Relaxed surfaces of Sc3Tl3Te2Se4 (C2/m)

Miller indices refer to the conventional cell with roughly a = 7.0 Å, b = 12.2 Å, c = 8.3 Å, beta = 107.2°. A slab's termination, or an adsorbate's site, needn't be the most stable one. Unless it was free, the lattice is the bulk crystal's, which may come from another functional.

A (001) slab (12 Sc, 16 Se, 8 Te and 12 Tl atoms), relaxed in r2SCAN:
48
Lattice="7.0208 0 0 -0.0223 12.1732 0 0 0 30.692" pbc="T T F"
Tl 0.769 3.47 7.895
Tl 4.222 9.268 7.904
Tl 0.741 10.912 7.853
Te 6.441 0.997 9.6
Te 2.919 7.034 9.633
Se 2.911 3.112 9.974
Se 6.375 5.086 9.972
Se 6.43 9.19 9.963
Se 2.884 11.156 9.951
Sc 1.839 1.133 11.38
Sc 5.248 3.06 11.366
Sc 1.597 5.013 11.43
Sc 5.326 7.158 11.385
Sc 1.799 9.066 11.386
Sc 5.15 11.131 11.441
Se 4.123 1.043 12.843
Se 0.516 3.007 12.868
Se 0.596 7.131 12.867
Se 4.06 9.113 12.855
Te 4.084 5.081 13.12
Te 0.579 11.152 13.089
Tl 6.395 1.046 15.31
Tl 6.564 5.196 15.331
Tl 6.257 9.063 15.307
Tl 2.732 3.006 15.361
Tl 2.901 7.156 15.383
Tl 3.017 11.312 15.385
Te 5.212 3.121 17.572
Te 1.674 9.224 17.603
Se 1.679 1.071 17.825
Se 1.759 5.195 17.824
Se 5.173 7.159 17.849
Se 5.214 11.262 17.837
Sc 3.97 1.044 19.307
Sc 0.679 3.189 19.262
Sc 4.048 5.142 19.326
Sc 0.436 7.069 19.312
Sc 4.123 9.245 19.251
Sc 0.454 11.309 19.306
Se 2.921 3.116 20.72
Se 6.386 5.09 20.718
Se 6.389 9.219 20.741
Se 2.844 11.185 20.729
Te 6.377 1.168 21.059
Te 2.855 7.205 21.092
Tl 1.506 4.732 22.797
Tl 1.512 9.463 22.839
Tl 5.052 11.108 22.788

A (001) slab (6 Sc, 8 Se, 4 Te and 6 Tl atoms), relaxed in r2SCAN with the first 9 atoms held:
24
Lattice="7.0208 0 0 -3.4993 6.0866 0 0 0 28.4495" pbc="T T F"
Sc 5.139 1.089 11.398
Sc 1.761 3.043 11.398
Sc -1.617 4.998 11.398
Se 4.071 3.074 12.86
Se 0.636 5.062 12.86
Te 0.581 1.005 13.103
Tl 3.056 0.882 15.346
Tl -0.758 3.089 15.346
Tl 2.91 5.029 15.346
Tl 4.206 0.255 7.405
Tl -1.875 3.773 7.405
Tl 0.706 1.221 7.666
Te 2.919 5.044 9.512
Se 2.864 1.004 9.937
Se -0.557 2.983 9.937
Te 1.725 2.981 17.351
Se 5.278 0.927 17.519
Se -1.827 5.037 17.519
Sc 0.536 0.926 19.148
Sc 4.199 2.925 19.113
Sc 0.443 5.098 19.113
Se 2.871 1.012 20.411
Se -0.554 2.993 20.411
Te 2.863 4.949 20.708

A (001) slab (6 Sc, 8 Se, 4 Te and 6 Tl atoms), relaxed in r2SCAN with the first 9 atoms held:
24
Lattice="7.0208 0 0 -3.4993 6.0866 0 0 0 28.4495" pbc="T T F"
Sc 5.139 1.089 11.398
Sc 1.761 3.043 11.398
Sc -1.617 4.998 11.398
Se 4.071 3.074 12.86
Se 0.636 5.062 12.86
Te 0.581 1.005 13.103
Tl 3.056 0.882 15.346
Tl -0.758 3.089 15.346
Tl 2.91 5.029 15.346
Tl 4.169 0.218 7.391
Tl -1.889 3.723 7.391
Tl 0.758 1.31 7.715
Te 2.921 5.049 9.496
Se 2.865 1.001 9.94
Se -0.56 2.983 9.94
Te 1.726 2.983 17.362
Se 5.281 0.93 17.531
Se -1.826 5.041 17.531
Sc 4.204 2.929 19.121
Sc 0.444 5.105 19.121
Sc 0.537 0.928 19.158
Se 2.874 1.019 20.422
Se -0.549 2.999 20.422
Te 2.864 4.951 20.722
